Relaxed structures: Cmce BaSiN2(010) on Pnnm OsAs2(010)

2 cells of BaSiN2(010) on 5 of OsAs2(010), with [100] along [100]; the film is strained by −0.1% and −3.4% in the plane and +1.6% along its normal. The learned potential PET-MAD placed the film on the substrate, for up to three pairs of terminations. DFT then relaxed up to 6 Å on each side of the interface, with the rest of the substrate held and the rest of the film rigid, and the same atoms of each slab alone.

The interface (80 As, 32 Ba, 64 N, 40 Os and 32 Si atoms), relaxed in r2SCAN+rVV10:
248
Lattice="0 5.4111 0 -15.1369 0 0 0 0 61.44" pbc="T T F"
As -12.111 4.473 6.815
As -9.084 4.473 6.815
As -6.056 4.473 6.815
As -3.029 4.473 6.815
As -0.001 4.473 6.815
Os -13.627 2.79 7.831
Os -10.599 2.79 7.831
Os -7.572 2.79 7.831
Os -4.545 2.79 7.831
Os -1.517 2.79 7.831
As -15.135 0.958 8.515
As -12.108 0.958 8.515
As -9.08 0.958 8.515
As -6.053 0.958 8.515
As -3.026 0.958 8.515
As -13.621 3.623 10.004
As -10.594 3.623 10.004
As -7.566 3.623 10.004
As -4.539 3.623 10.004
As -1.511 3.623 10.004
Os -12.109 0.006 10.811
Os -9.081 0.006 10.811
Os -6.054 0.006 10.811
Os -3.027 0.006 10.811
Os 0.001 0.006 10.811
As -13.622 1.75 11.647
As -10.595 1.75 11.647
As -7.567 1.75 11.647
As -4.54 1.75 11.647
As -1.513 1.75 11.647
As -12.11 4.488 13.07
As -9.082 4.488 13.07
As -6.055 4.488 13.07
As -3.027 4.488 13.07
As 0 4.488 13.07
Os -13.623 2.706 13.899
Os -10.596 2.706 13.899
Os -7.569 2.706 13.899
Os -4.541 2.706 13.899
Os -1.514 2.706 13.899
As -12.11 0.923 14.728
As -9.082 0.923 14.728
As -6.055 0.923 14.728
As -3.027 0.923 14.728
As 0 0.923 14.728
As -13.623 3.629 16.168
As -10.596 3.629 16.168
As -7.569 3.629 16.168
As -4.541 3.629 16.168
As -1.514 3.629 16.168
Os -12.11 0 16.997
Os -9.082 0 16.997
Os -6.055 0 16.997
Os -3.027 0 16.997
Os 0 0 16.997
As -13.623 1.782 17.826
As -10.596 1.782 17.826
As -7.569 1.782 17.826
As -4.541 1.782 17.826
As -1.514 1.782 17.826
As -12.11 4.488 19.267
As -9.082 4.488 19.267
As -6.055 4.488 19.267
As -3.027 4.488 19.267
As 0 4.488 19.267
Os -13.623 2.706 20.096
Os -10.596 2.706 20.096
Os -7.569 2.706 20.096
Os -4.541 2.706 20.096
Os -1.514 2.706 20.096
As -12.11 0.923 20.924
As -9.082 0.923 20.924
As -6.055 0.923 20.924
As -3.027 0.923 20.924
As 0 0.923 20.924
As -13.623 3.629 22.365
As -10.596 3.629 22.365
As -7.569 3.629 22.365
As -4.541 3.629 22.365
As -1.514 3.629 22.365
Os -12.11 0 23.194
Os -9.082 0 23.194
Os -6.055 0 23.194
Os -3.027 0 23.194
Os 0 0 23.194
As -13.623 1.782 24.023
As -10.596 1.782 24.023
As -7.569 1.782 24.023
As -4.541 1.782 24.023
As -1.514 1.782 24.023
As -12.108 4.468 25.457
As -9.081 4.467 25.458
As -6.056 4.467 25.459
As -3.032 4.47 25.458
As 0 4.467 25.452
Os -13.624 2.704 26.288
Os -10.595 2.703 26.291
Os -7.569 2.702 26.294
Os -4.542 2.703 26.294
Os -1.517 2.708 26.285
As -12.11 0.921 27.102
As -9.083 0.921 27.107
As -6.055 0.919 27.107
As -3.029 0.925 27.108
As -0.001 0.922 27.093
As -13.623 3.634 28.583
As -10.592 3.635 28.588
As -7.57 3.638 28.593
As -4.542 3.63 28.601
As -1.52 3.657 28.566
Os -15.135 0.064 29.257
Os -12.107 0.061 29.266
Os -9.087 0.061 29.272
Os -6.05 0.06 29.272
Os -3.036 0.074 29.276
As -1.501 1.783 30.246
As -13.621 1.731 30.294
As -7.565 1.738 30.306
As -4.55 1.736 30.345
As -10.61 1.75 30.306
Ba -6.179 3.31 33.245
Ba -9.281 0.678 33.3
Ba -13.79 3.346 33.306
Ba -1.73 0.65 33.356
N -6.543 0.637 34.236
N -14.119 0.652 34.249
N -8.964 3.353 34.233
N -11.552 2.01 34.318
N -3.968 1.986 34.336
N -1.395 3.341 34.256
N -11.539 4.714 34.27
N -3.975 4.688 34.279
Si -12.432 0.646 34.773
Si -4.863 0.626 34.777
Si -3.08 3.348 34.785
Si -10.65 3.364 34.765
Si -6.955 0.636 35.947
Si -8.557 3.35 35.943
Si -14.521 0.643 35.96
Si -0.989 3.347 35.964
N -12.838 0.633 36.513
N -5.277 0.622 36.513
N -10.239 3.363 36.504
N -2.671 3.359 36.524
N -7.76 1.992 36.582
N -0.188 1.994 36.61
N -7.758 4.699 36.596
N -0.185 4.7 36.601
Ba -10.186 0.645 37.234
Ba -2.625 0.643 37.248
Ba -12.888 3.346 37.238
Ba -5.329 3.34 37.23
Ba -13.939 0.647 39.187
Ba -6.371 0.647 39.187
Ba -9.14 3.338 39.187
Ba -1.572 3.338 39.187
N -11.539 1.994 39.931
N -3.971 1.994 39.931
N -11.541 4.7 39.933
N -3.973 4.7 39.933
N -9.016 0.641 39.976
N -1.448 0.641 39.976
N -14.064 3.341 39.975
N -6.495 3.341 39.975
Si -10.705 0.641 40.53
Si -3.137 0.641 40.53
Si -12.375 3.346 40.528
Si -4.807 3.346 40.528
Si -8.591 0.641 41.693
Si -1.022 0.641 41.693
Si -14.491 3.345 41.694
Si -6.922 3.345 41.694
N -10.278 0.64 42.248
N -2.71 0.64 42.248
N -12.801 3.347 42.245
N -5.233 3.347 42.245
N -7.756 1.993 42.293
N -0.188 1.993 42.293
N -7.756 4.699 42.291
N -0.188 4.699 42.291
Ba -12.925 0.633 43.035
Ba -5.357 0.633 43.035
Ba -10.156 3.358 43.035
Ba -2.587 3.358 43.035
Ba -9.14 0.633 44.966
Ba -1.572 0.633 44.966
Ba -13.939 3.353 44.965
Ba -6.371 3.353 44.965
N -11.541 1.994 45.712
N -3.973 1.994 45.712
N -11.539 4.699 45.709
N -3.971 4.699 45.709
N -14.064 0.635 45.754
N -6.495 0.635 45.754
N -9.016 3.346 45.755
N -1.448 3.346 45.755
Si -12.375 0.641 46.307
Si -4.807 0.641 46.307
Si -10.705 3.346 46.309
Si -3.137 3.346 46.309
Si -14.491 0.64 47.472
Si -6.922 0.64 47.472
Si -8.591 3.347 47.472
Si -1.022 3.347 47.472
N -12.801 0.641 48.024
N -5.233 0.641 48.024
N -10.278 3.345 48.026
N -2.71 3.345 48.026
N -7.756 1.993 48.069
N -0.188 1.993 48.069
N -7.756 4.699 48.071
N -0.188 4.699 48.071
Ba -10.156 0.653 48.814
Ba -2.587 0.653 48.814
Ba -12.925 3.339 48.814
Ba -5.357 3.339 48.814
Ba -13.948 0.64 50.738
Ba -6.379 0.64 50.738
Ba -9.123 3.351 50.739
Ba -1.554 3.351 50.739
N -11.54 1.993 51.439
N -3.971 1.993 51.439
N -11.532 4.7 51.443
N -3.964 4.7 51.443
N -9.03 0.645 51.533
N -1.461 0.645 51.533
N -14.04 3.349 51.532
N -6.472 3.349 51.532
Si -10.72 0.644 52.067
Si -3.151 0.644 52.067
Si -12.35 3.349 52.066
Si -4.781 3.349 52.066
Si -8.624 0.644 53.257
Si -1.056 0.644 53.257
Si -14.446 3.348 53.258
Si -6.877 3.348 53.258
N -10.322 0.644 53.797
N -2.754 0.644 53.797
N -7.751 1.996 53.799
N -0.183 1.996 53.799
N -12.748 3.347 53.794
N -5.179 3.347 53.794
N -7.752 4.701 53.794
N -0.184 4.701 53.794
Ba -13.09 0.643 54.619
Ba -5.522 0.643 54.619
Ba -9.975 3.348 54.627
Ba -2.406 3.348 54.627

The strained slab of Cmce BaSiN2(010) alone (32 Ba, 64 N and 32 Si atoms), relaxed in r2SCAN+rVV10:
128
Lattice="0 5.4111 0 -15.1369 0 0 0 0 34.56" pbc="T T F"
Ba -9.296 0.635 6.754
Ba -1.728 0.634 6.754
Ba -13.786 3.341 6.754
Ba -6.218 3.341 6.754
N -14.104 0.635 7.484
N -6.536 0.635 7.484
N -11.542 1.989 7.497
N -3.973 1.988 7.496
N -8.978 3.339 7.484
N -1.409 3.338 7.484
N -11.54 4.694 7.499
N -3.972 4.693 7.499
Si -12.411 0.636 8.026
Si -4.843 0.635 8.026
Si -10.671 3.34 8.026
Si -3.103 3.34 8.026
Si -14.505 0.634 9.213
Si -6.936 0.634 9.213
Si -8.578 3.338 9.213
Si -1.009 3.338 9.213
N -12.82 0.635 9.754
N -5.252 0.635 9.754
N -7.759 1.985 9.824
N -0.191 1.984 9.824
N -10.263 3.339 9.754
N -2.694 3.338 9.754
N -7.755 4.69 9.821
N -0.187 4.69 9.82
Ba -10.168 0.63 10.546
Ba -2.599 0.63 10.546
Ba -12.916 3.34 10.546
Ba -5.348 3.34 10.546
Ba -13.943 0.638 12.467
Ba -6.375 0.638 12.467
Ba -9.144 3.329 12.468
Ba -1.576 3.329 12.468
N -11.544 1.985 13.212
N -3.975 1.985 13.212
N -11.545 4.691 13.214
N -3.977 4.691 13.214
N -9.021 0.632 13.257
N -1.452 0.632 13.257
N -14.068 3.332 13.256
N -6.499 3.332 13.256
Si -10.709 0.632 13.811
Si -3.141 0.632 13.811
Si -12.379 3.337 13.809
Si -4.811 3.337 13.809
Si -8.595 0.633 14.974
Si -1.026 0.633 14.974
Si -14.495 3.337 14.975
Si -6.926 3.337 14.975
N -10.282 0.631 15.528
N -2.714 0.631 15.528
N -12.806 3.338 15.526
N -5.237 3.338 15.526
N -7.76 1.984 15.573
N -0.192 1.984 15.573
N -7.76 4.69 15.572
N -0.192 4.69 15.572
Ba -12.929 0.625 16.316
Ba -5.361 0.625 16.316
Ba -10.16 3.349 16.316
Ba -2.591 3.349 16.316
Ba -9.144 0.624 18.247
Ba -1.576 0.624 18.247
Ba -13.943 3.344 18.246
Ba -6.375 3.344 18.246
N -14.068 0.627 19.035
N -6.499 0.627 19.035
N -11.545 1.986 18.993
N -3.977 1.986 18.993
N -9.021 3.338 19.036
N -1.452 3.338 19.036
N -11.544 4.691 18.99
N -3.975 4.691 18.99
Si -12.379 0.632 19.588
Si -4.811 0.632 19.588
Si -10.709 3.338 19.59
Si -3.141 3.338 19.59
Si -14.495 0.631 20.753
Si -6.926 0.631 20.753
Si -8.595 3.338 20.753
Si -1.026 3.338 20.753
N -12.806 0.632 21.305
N -5.237 0.632 21.305
N -10.282 3.337 21.307
N -2.714 3.337 21.307
N -7.76 1.984 21.35
N -0.192 1.984 21.35
N -7.76 4.69 21.352
N -0.192 4.69 21.352
Ba -10.16 0.644 22.095
Ba -2.591 0.644 22.095
Ba -12.929 3.33 22.095
Ba -5.361 3.33 22.095
Ba -13.952 0.631 24.019
Ba -6.383 0.631 24.019
Ba -9.127 3.342 24.02
Ba -1.558 3.342 24.02
N -11.544 1.984 24.719
N -3.975 1.984 24.719
N -11.536 4.691 24.723
N -3.968 4.691 24.723
N -9.034 0.636 24.814
N -1.465 0.636 24.814
N -14.044 3.341 24.813
N -6.476 3.341 24.813
Si -10.724 0.635 25.348
Si -3.155 0.635 25.348
Si -12.354 3.34 25.347
Si -4.785 3.34 25.347
Si -8.629 0.636 26.538
Si -1.06 0.636 26.538
Si -14.45 3.34 26.539
Si -6.881 3.34 26.539
N -10.326 0.635 27.077
N -2.758 0.635 27.077
N -7.755 1.988 27.08
N -0.187 1.988 27.08
N -12.752 3.338 27.075
N -5.184 3.338 27.075
N -7.756 4.692 27.075
N -0.188 4.692 27.075
Ba -13.094 0.634 27.9
Ba -5.526 0.634 27.9
Ba -9.979 3.339 27.907
Ba -2.41 3.339 27.907
